Relaxed surfaces of TiWB2 (Amm2)

Miller indices refer to the conventional cell with roughly a = 3.0 Å, b = 3.2 Å, c = 8.4 Å. A slab's termination, or an adsorbate's site, needn't be the most stable one. Unless it was free, the lattice is the bulk crystal's, which may come from another functional.

A (001) slab (8 B, 4 Ti and 4 W atoms), relaxed in r2SCAN with the first 6 atoms held:
16
Lattice="3.0719 0 0 0 3.1709 0 0 0 29.8124" pbc="T T F"
B 0 0 12.295
B 1.536 0 13.312
Ti 0 1.585 14.036
W 1.536 0 15.777
B 0 1.585 16.499
B 1.536 1.585 17.516
W 1.536 0 7.478
B 0 1.585 8.029
B 1.536 1.585 9.101
Ti 0 0 9.824
W 1.536 1.585 11.576
Ti 0 0 18.229
W 1.536 1.585 19.991
B 0 0 20.723
B 1.536 0 21.7
Ti 0 1.585 22.419

A (111) slab (14 B, 7 Ti and 7 W atoms), relaxed in r2SCAN with the first 12 atoms held:
28
Lattice="4.4149 0 0 -1.1387 4.3457 0 0 0 28.3534" pbc="T T F"
B 3.486 3.167 11.638
Ti 1.279 3.867 11.822
W 0.21 1.205 12.264
B 2.418 1.904 12.447
B 1.349 2.607 13.772
Ti -0.859 3.307 13.956
W 2.488 0.645 14.398
B 0.28 1.343 14.581
B 3.626 2.047 15.906
Ti 1.419 2.747 16.09
W 0.35 0.085 16.532
B 2.558 0.783 16.715
Ti 2.277 0.611 7.534
B -1.038 4.29 7.466
B 2.295 2.979 7.99
W 0.092 2.309 8.074
B 1.211 3.71 9.502
Ti 0.146 0.08 9.701
W 2.346 1.77 10.118
B 0.142 2.463 10.317
B 1.482 1.481 18.052
Ti 3.694 2.182 18.256
W 1.481 3.871 18.645
B 0.41 0.222 18.847
B 3.752 0.903 20.328
Ti 1.543 1.609 20.365
W -0.65 3.326 20.69
B 1.546 3.892 20.919

A (013) slab (14 B, 7 Ti and 7 W atoms), relaxed in r2SCAN with the first 12 atoms held:
28
Lattice="3.0719 0 0 0 6.3476 0 0 0 28.1007" pbc="T T F"
B 0 2.299 11.57
Ti 0 6.306 11.824
W 1.536 3.965 12.078
B 1.536 1.625 12.331
B 0 4.675 13.669
Ti 0 2.334 13.923
W 1.536 6.341 14.178
B 1.536 4.001 14.431
B 0 0.703 15.769
Ti 0 4.71 16.023
W 1.536 2.369 16.278
B 1.536 0.03 16.531
B 0 3.948 7.476
Ti 0 1.539 7.616
B 1.536 3.229 7.903
W 1.536 5.559 7.96
B 0 6.278 9.493
Ti 0 3.93 9.752
W 1.536 1.596 9.952
B 1.536 5.593 10.228
B 0 3.084 17.897
Ti 0 0.733 18.142
W 1.536 4.723 18.357
B 1.536 2.4 18.663
B 0 5.466 20.154
W 1.536 0.743 20.349
Ti 0 3.117 20.286
B 1.536 4.838 20.62

A (100) slab (10 B, 5 Ti and 5 W atoms), relaxed in r2SCAN with the first 8 atoms held:
20
Lattice="3.1709 0 0 1.5855 4.2034 0 0 0 28.5636" pbc="T T F"
Ti 3.171 1.242 11.978
B 3.171 3.705 11.978
B 1.585 0.519 13.514
W 1.585 2.983 13.514
Ti 3.171 1.242 15.05
B 3.171 3.705 15.05
B 1.585 0.519 16.586
W 1.585 2.983 16.586
B 1.585 0.411 7.415
W 1.585 3.038 7.487
Ti 3.171 1.251 8.844
B 3.171 3.699 8.94
B 1.585 0.524 10.435
W 1.585 2.992 10.449
Ti 3.171 1.235 18.122
B 3.171 3.704 18.112
B 1.585 0.547 19.639
W 1.585 2.973 19.701
B 3.171 3.743 21.09
Ti 3.171 1.177 21.189
